Relaxed crystal structures

AgInP2Se6 (P-31c), relaxed in PBE:
{"group": "P-31c", "cell": {"a": 6.583, "c": 15.085}, "sites": [["Ag", "2c", "1/3", "2/3", 0.25], ["In", "2a", 0, 0, 0.25], ["P", "4f", "1/3", "2/3", 0.6743], ["Se", "12i", 0.0176, 0.3382, 0.6319]]}

Rb2AgVSe4 (Fddd), relaxed in PBE:
{"group": "Fddd", "origin": 2, "cell": {"a": 6.04, "b": 18.191, "c": 26.349}, "sites": [["V", "8a", 0.125, 0.125, 0.125], ["Ag", "8b", 0.125, 0.125, 0.625], ["Rb", "16g", 0.125, 0.125, 0.4758], ["Se", "32h", 0.33, 0.2015, 0.177]]}

Rb2AgVSe4 (Fddd), relaxed in PBE:
{"group": "Fddd", "origin": 2, "cell": {"a": 5.961, "b": 14.173, "c": 24.752}, "sites": [["V", "8a", 0.125, 0.125, 0.125], ["Ag", "8b", 0.125, 0.125, 0.625], ["Rb", "16g", 0.125, 0.125, 0.4455], ["Se", "32h", 0.9154, 0.2228, 0.1809]]}

Rb2AgAsSe4 (Fddd), relaxed in PBE:
{"group": "Fddd", "origin": 2, "cell": {"a": 6.751, "b": 13.878, "c": 23.621}, "sites": [["Ag", "8a", 0.125, 0.125, 0.125], ["As", "8b", 0.125, 0.125, 0.625], ["Rb", "16g", 0.125, 0.125, 0.4415], ["Se", "32h", 0.8322, 0.2222, 0.1817]]}

Ag2SrGeSe4 (I222), relaxed in PBE:
{"group": "I222", "cell": {"a": 7.403, "b": 7.115, "c": 8.054}, "sites": [["Sr", "2a", 0, 0, 0], ["Ge", "2c", 0, 0, 0.5], ["Ag", "4j", 0, 0.5, 0.3119], ["Se", "8k", 0.1886, 0.1937, 0.3286]]}

Ag2BaTiSe4 (I222), relaxed in PBE:
{"group": "I222", "cell": {"a": 7.694, "b": 6.777, "c": 8.529}, "sites": [["Ba", "2a", 0, 0, 0], ["Ti", "2c", 0, 0, 0.5], ["Ag", "4j", 0, 0.5, 0.3294], ["Se", "8k", 0.1914, 0.1904, 0.3329]]}
